Relaxed surfaces of CIn4BeZr30Bi18 (P-31m)

Miller indices refer to the conventional cell with roughly a = 8.8 Å, c = 18.1 Å. A slab's termination, or an adsorbate's site, needn't be the most stable one. Unless it was free, the lattice is the bulk crystal's, which may come from another functional.

A (0001) slab (1 Be, 18 Bi, 1 C, 4 In and 30 Zr atoms), relaxed in r2SCAN with the first 27 atoms held:
54
Lattice="8.8386 0 0 -4.4193 7.6544 0 0 0 31.5564" pbc="T T F"
Zr 4.419 2.551 12.147
Zr 0 5.103 12.147
In 0 0 12.253
Bi 3.312 0 13.622
Zr 6.297 0 13.604
Zr 1.271 2.201 13.604
Bi -1.656 2.868 13.622
Bi 2.763 4.786 13.622
Zr -3.149 5.454 13.604
In 0 0 15.127
Zr 4.419 2.551 15.091
Zr 0 5.103 15.091
Bi 5.375 0 16.577
Bi 1.732 3 16.577
Bi -2.687 4.655 16.577
Zr 2.319 0 16.74
Zr -1.159 2.008 16.74
Zr 3.26 5.646 16.74
Be 0 0 18.102
Zr 4.419 2.551 18.102
Zr 0 5.103 18.102
Zr 6.52 0 19.463
Zr 1.159 2.008 19.463
Zr -3.26 5.646 19.463
Bi 3.464 0 19.626
Bi -1.732 3 19.626
Bi 2.687 4.655 19.626
Bi 3.48 0 7.439
Bi -1.74 3.014 7.439
Bi 2.679 4.641 7.439
Zr 6.881 0 8.046
Zr 0.979 1.695 8.046
Zr -3.441 5.959 8.046
Zr 4.419 2.551 9.016
Zr 0 5.103 9.016
C 0 0 9.188
Zr 2.128 0 10.386
Zr -1.064 1.842 10.386
Zr 3.356 5.812 10.386
Bi 5.26 0 10.642
Bi 1.789 3.099 10.642
Bi -2.63 4.555 10.642
In 0 0 21.143
Zr 4.419 2.551 21.109
Zr 0 5.103 21.109
Zr 2.572 0 22.46
Zr -1.286 2.228 22.46
Zr 3.133 5.427 22.46
Bi 5.579 0 23.03
Bi 1.63 2.823 23.03
Bi -2.789 4.831 23.03
Zr 4.419 2.551 23.88
Zr 0 5.103 23.88
In 0 0 24.484

A (0001) slab (1 Be, 18 Bi, 1 C, 4 In and 30 Zr atoms), relaxed in r2SCAN with the first 33 atoms held:
54
Lattice="8.8386 0 0 -4.4193 7.6544 0 0 0 33.0592" pbc="T T F"
Bi 5.375 0 11.93
Bi 1.732 3 11.93
Bi -2.687 4.655 11.93
Zr 2.319 0 12.093
Zr -1.159 2.008 12.093
Zr 3.26 5.646 12.093
Be 0 0 13.455
Zr 4.419 2.551 13.455
Zr 0 5.103 13.455
Zr 6.52 0 14.816
Zr 1.159 2.008 14.816
Zr -3.26 5.646 14.816
Bi 3.464 0 14.98
Bi -1.732 3 14.98
Bi 2.687 4.655 14.98
In 0 0 16.429
Zr 4.419 2.551 16.465
Zr 0 5.103 16.465
Bi 5.527 0 17.934
Bi 1.656 2.868 17.934
Bi -2.763 4.786 17.934
Zr 2.541 0 17.952
Zr -1.271 2.201 17.952
Zr 3.149 5.454 17.952
In 0 0 19.303
Zr 4.419 2.551 19.41
Zr 0 5.103 19.41
Bi 3.57 0 20.912
Bi -1.785 3.091 20.912
Bi 2.634 4.563 20.912
Zr 6.776 0 21.263
Zr 1.031 1.787 21.263
Zr -3.388 5.868 21.263
In 0 0 7.182
Zr 4.419 2.551 7.743
Bi -1.613 2.993 8.653
Bi 2.634 4.761 8.653
Bi -1.021 7.555 8.653
Zr 6.359 0.116 9.125
Zr 1.34 2.09 9.125
Zr 5.559 5.449 9.125
Zr 0 5.103 10.315
In 0 0 10.476
Zr 4.419 2.551 10.48
Zr 0 5.103 22.445
C 0 0 22.496
Zr 4.419 2.551 22.537
Zr -0.987 1.771 23.577
Zr 3.379 5.914 23.577
Zr -2.392 7.624 23.577
Bi 5.332 0.077 24.296
Bi 1.82 2.998 24.296
Bi 6.106 4.579 24.296
Zr 0 5.103 25.204

A (10-10) slab (2 Be, 36 Bi, 2 C, 8 In and 60 Zr atoms), relaxed in r2SCAN:
108
Lattice="8.8386 0 0 0 18.0592 0 0 0 28.8372" pbc="T T F"
Bi 6.246 7.524 7.421
Bi 2.593 10.535 7.421
Bi 6.277 1.526 7.48
Bi 2.608 4.596 7.482
Bi 6.231 13.463 7.482
Bi 2.562 16.533 7.48
Zr 0.026 3.06 8.222
Zr 5.774 4.574 8.242
Zr 8.831 6.03 8.232
Zr 0 9.03 8.195
Zr 0.007 12.03 8.232
Zr 3.065 13.485 8.242
Zr 8.812 14.999 8.222
Zr 0 0 8.273
Zr 3.184 7.745 8.545
Zr 5.654 10.315 8.545
Zr 3.388 1.135 8.887
Zr 5.451 16.924 8.887
In 4.435 3.243 10.448
In 4.403 14.816 10.448
In 4.417 6.058 10.457
Be 4.419 9.03 10.533
In 4.422 12.002 10.457
C 4.419 0 10.649
Zr 1.853 4.545 10.588
Bi 7.667 4.532 10.637
Zr 6.744 7.675 10.568
Zr 2.094 10.384 10.568
Bi 1.171 13.527 10.637
Zr 6.986 13.514 10.588
Zr 6.519 1.268 10.652
Bi 0.895 1.574 10.682
Bi 0.977 7.507 10.655
Bi 7.862 10.553 10.655
Bi 7.944 16.485 10.682
Zr 2.319 16.792 10.652
Zr 3.435 1.284 12.37
Zr 5.404 16.775 12.37
Zr 3.291 7.657 12.569
Zr 5.548 10.402 12.569
Zr 5.608 4.539 12.797
Zr 3.231 13.52 12.797
Zr 0 0 13.189
Zr 8.796 3.071 13.176
Zr 8.808 6.01 13.17
Zr 0 9.03 13.172
Zr 0.031 12.049 13.17
Zr 0.042 14.989 13.176
Bi 2.717 4.547 13.456
Bi 6.122 13.512 13.456
Bi 6.154 7.508 13.589
Bi 2.685 10.551 13.589
Bi 6.2 1.57 13.696
Bi 2.639 16.489 13.696
Bi 1.78 1.57 15.141
Bi 7.058 16.489 15.141
Bi 1.735 7.508 15.248
Bi 7.104 10.551 15.248
Bi 7.136 4.547 15.382
Bi 1.703 13.512 15.382
Zr 4.419 0 15.648
Zr 4.377 3.071 15.661
Zr 4.389 6.01 15.667
Zr 4.419 9.03 15.665
Zr 4.45 12.049 15.667
Zr 4.462 14.989 15.661
Zr 1.189 4.539 16.04
Zr 7.65 13.52 16.04
Zr 7.71 7.657 16.268
Zr 1.129 10.402 16.268
Zr 7.854 1.284 16.467
Zr 0.985 16.775 16.467
C 0 0 18.188
Zr 2.1 1.268 18.186
Bi 5.314 1.574 18.155
Bi 3.248 4.532 18.201
Zr 6.272 4.545 18.249
Bi 5.396 7.507 18.182
Bi 3.442 10.553 18.182
Zr 2.566 13.514 18.249
Bi 5.591 13.527 18.201
Bi 3.524 16.485 18.155
Zr 6.738 16.792 18.186
Zr 2.325 7.675 18.269
Be 0 9.03 18.304
Zr 6.514 10.384 18.269
In 0.016 3.243 18.389
In 8.836 6.058 18.38
In 0.002 12.002 18.38
In 8.822 14.816 18.389
Zr 7.807 1.135 19.95
Zr 1.032 16.924 19.95
Zr 7.603 7.745 20.292
Zr 1.235 10.315 20.292
Zr 4.419 0 20.564
Zr 4.445 3.06 20.615
Zr 1.354 4.574 20.595
Zr 4.412 6.03 20.605
Zr 4.419 9.03 20.643
Zr 4.426 12.03 20.605
Zr 7.484 13.485 20.595
Zr 4.393 14.999 20.615
Bi 1.857 1.526 21.357
Bi 7.027 4.596 21.355
Bi 1.827 7.524 21.416
Bi 7.012 10.535 21.416
Bi 1.812 13.463 21.355
Bi 6.981 16.533 21.357

A (10-12) slab (2 Be, 36 Bi, 2 C, 8 In and 60 Zr atoms), relaxed in r2SCAN:
108
Lattice="8.8386 0 0 0 23.6748 0 0 0 26.723" pbc="T T F"
Bi 5.347 10.223 7.428
In 8.449 11.421 7.607
Bi 7.063 6.095 7.806
Zr 2.393 10.659 7.93
Bi 6.284 17.87 7.925
In 4.626 23.131 7.985
Zr 3.408 2.066 8.591
Zr 4.386 7.506 8.634
Zr 8.568 3.571 8.665
Zr 0.834 13.826 8.675
Zr 4.796 15.447 8.719
Bi 2.524 4.945 8.812
Zr 0.072 19.132 8.78
Bi 1.907 16.717 8.96
Zr 7.479 9.008 9.113
Bi 0.781 0.668 9.243
Zr 5.774 20.722 9.218
Bi 3.65 12.774 9.443
Bi 2.83 20.563 9.433
Bi 1.5 8.43 9.486
Zr 6.427 1.059 9.664
Zr 6.866 12.891 9.773
Zr 5.526 4.372 9.857
Zr 7.819 16.029 10.084
Zr 4.331 9.858 10.389
Zr 8.765 5.817 10.467
Zr 4.445 17.734 10.497
Zr 8.819 21.581 10.473
C 0.021 13.742 10.663
Be 4.395 2.118 10.783
Zr 1.037 11.593 10.896
Zr 3.231 23.454 10.964
Bi 6.031 7.307 11.15
Bi 7.207 19.049 11.234
Zr 1.953 2.998 11.278
Zr 3.058 6.747 11.448
Zr 2.145 14.768 11.412
Bi 7.786 3.066 11.507
Zr 1.387 18.648 11.545
Bi 5.366 14.989 11.621
Bi 7.056 10.619 11.74
Bi 6.075 22.543 11.654
Zr 8.814 8.135 12.254
Zr 4.416 20.006 12.337
Zr 8.829 0.242 12.373
In 4.306 4.152 12.406
Zr 4.417 12.119 12.422
In 0.109 16.234 12.655
Bi 2.578 9.621 12.833
Zr 7.887 13.556 12.767
Zr 5.6 1.624 13.017
Bi 1.785 21.446 12.966
Bi 1.085 5.37 13.322
Zr 6.907 5.365 13.283
Bi 3.334 17.231 13.401
Zr 6.35 17.237 13.44
Zr 7.658 20.978 13.706
Bi 2.634 1.155 13.757
Bi 1.841 12.981 13.89
Zr 5.371 9.046 13.956
In 4.311 6.367 14.068
Zr 0.002 10.483 14.301
In 0.113 18.449 14.317
Zr 4.428 22.36 14.35
Zr 0.003 2.596 14.386
Zr 4.443 14.467 14.469
Bi 6.201 11.983 14.983
Bi 7.182 0.059 15.069
Bi 7.892 7.612 15.102
Zr 3.032 3.954 15.178
Bi 5.472 19.536 15.216
Zr 2.274 7.834 15.311
Zr 1.361 15.854 15.275
Zr 2.467 19.604 15.445
Bi 6.051 3.553 15.489
Bi 7.227 15.295 15.573
Zr 3.382 11.009 15.827
Zr 1.188 22.823 15.76
Be 0.025 20.484 15.94
C 4.398 8.86 16.06
Zr 8.813 4.867 16.226
Zr 4.439 1.021 16.25
Zr 0.088 12.744 16.334
Zr 4.493 16.785 16.256
Zr 5.439 6.572 16.639
Zr 7.732 18.229 16.866
Zr 6.392 9.711 16.95
Zr 6.831 21.543 17.059
Bi 2.92 14.171 17.237
Bi 1.589 2.039 17.29
Bi 0.77 9.827 17.28
Zr 7.484 1.88 17.505
Bi 3.638 21.934 17.48
Zr 5.779 13.594 17.61
Bi 2.512 5.884 17.763
Zr 4.347 3.47 17.943
Bi 1.895 17.657 17.911
Zr 8.462 7.155 18.004
Zr 3.586 8.775 18.048
Zr 0.033 15.096 18.089
Zr 4.69 19.03 18.058
Zr 1.012 20.535 18.132
In 8.632 23.146 18.738
Bi 6.974 4.731 18.798
Zr 2.026 11.943 18.793
Bi 6.195 16.507 18.917
In 4.809 11.18 19.116
Bi 7.91 12.378 19.295

A (10-11) slab (2 Be, 36 Bi, 2 C, 8 In and 60 Zr atoms), relaxed in r2SCAN with the first 52 atoms held:
108
Lattice="8.8386 0 0 4.4193 19.6144 0 0 0 30.3009" pbc="T T F"
Zr 7.807 17.055 11.971
Zr 5.579 7.364 12.055
Bi 7.054 13.974 12.082
In 4.419 2.588 12.212
Zr 8.839 9.094 12.199
Zr 4.419 15.632 12.198
Bi 6.075 10.57 12.481
Bi 0.956 3.923 12.778
Zr 6.738 4.073 12.842
Zr 3.149 10.326 13.102
Zr 8.839 11.805 13.348
Bi 10.623 16.868 13.309
Be 4.419 5.327 13.373
Bi 11.473 13.399 13.437
Zr 4.419 18.463 13.398
Zr 5.69 0.327 13.644
Zr 2.1 6.58 13.904
Bi 7.883 6.731 13.968
Bi 2.763 0.083 14.265
Zr 8.839 1.559 14.547
In 4.419 8.065 14.534
Zr 8.839 14.636 14.548
Zr 3.26 3.289 14.691
Bi 6.204 16.294 14.664
Zr 5.451 13.212 14.775
Zr 6.961 9.467 15.128
Bi 9.946 9.451 15.121
Bi 6.151 2.752 15.54
Zr 8.839 4.331 15.722
In 4.419 10.711 15.655
Zr 12.226 15.462 15.729
Zr 8.839 17.467 15.747
Zr 5.579 5.797 15.753
Bi 11.602 18.949 16.032
Bi 7.989 12.193 16.283
Zr 11.195 12.515 16.42
Zr 5.69 18.672 16.639
Bi 2.687 5.56 16.73
Zr 4.419 0.563 16.897
Zr 8.839 7.103 16.897
C 4.419 13.64 16.897
Bi 1.732 2.106 17.064
Zr 3.149 8.609 17.154
Zr 6.482 14.765 17.374
Bi 9.688 15.088 17.51
Bi 6.075 8.332 17.762
Zr 7.679 1.869 18.04
Zr 8.839 9.813 18.046
Zr 4.419 3.335 18.071
Zr 5.451 11.818 18.065
In 4.419 16.569 18.138
Bi 7.107 4.914 18.254
Bi 10.684 19.186 7.572
Zr 4.479 17.578 7.86
In 8.623 13.495 8.141
Zr 9.747 16.268 8.115
Zr 8.87 0.697 8.825
Bi 2.629 2.391 8.773
Zr 7.727 18.563 8.819
Bi 3.538 14.993 9.117
Zr 6.881 15.52 9.441
Zr 5.707 2.004 9.509
Bi 7.143 8.628 9.597
Bi 6.181 5.024 9.888
Zr 8.826 3.453 9.961
C 8.835 16.699 9.995
Zr 4.437 9.999 10.139
Zr 7.543 11.69 10.135
Bi 10.458 11.488 10.43
Zr 10.997 17.824 10.438
Bi 5.32 18.05 10.596
Zr 3.226 4.829 11.001
Bi 2.589 7.795 11.032
Zr 9.851 14.769 10.975
Zr 8.741 6.319 11.064
Zr 4.424 12.8 11.079
In 8.861 19.606 11.105
Zr 1.874 1.207 11.609
Bi 7.709 1.185 11.636
Bi 7.705 17.787 18.641
Zr 10.716 17.78 18.682
Zr 3.401 14.104 18.968
Zr 4.399 6.115 19.225
Zr 8.754 12.633 19.174
Bi 2.602 11.144 19.318
In 4.433 19.182 19.285
Zr 1.087 4.323 19.394
Bi 10.434 7.658 19.612
Bi 5.439 0.893 19.717
Zr 2.406 1.027 19.836
Zr 7.562 7.263 20.196
Zr 4.476 8.857 20.242
Be 8.833 2.065 20.271
Zr 8.829 15.501 20.338
Bi 6.196 13.961 20.41
Bi 7.09 10.423 20.534
Zr 5.685 17.017 20.775
Zr 6.812 3.437 20.933
Bi 3.662 3.619 21.047
Zr 8.846 18.266 21.443
Bi 11.454 16.504 21.487
Zr 7.559 0.157 21.694
Zr 2.476 6.123 21.863
Bi 5.437 6.637 22.185
Zr 1.01 2.81 22.298
In 8.565 5.422 22.398
Zr 4.629 1.276 22.556
Bi 6.255 19.428 22.713
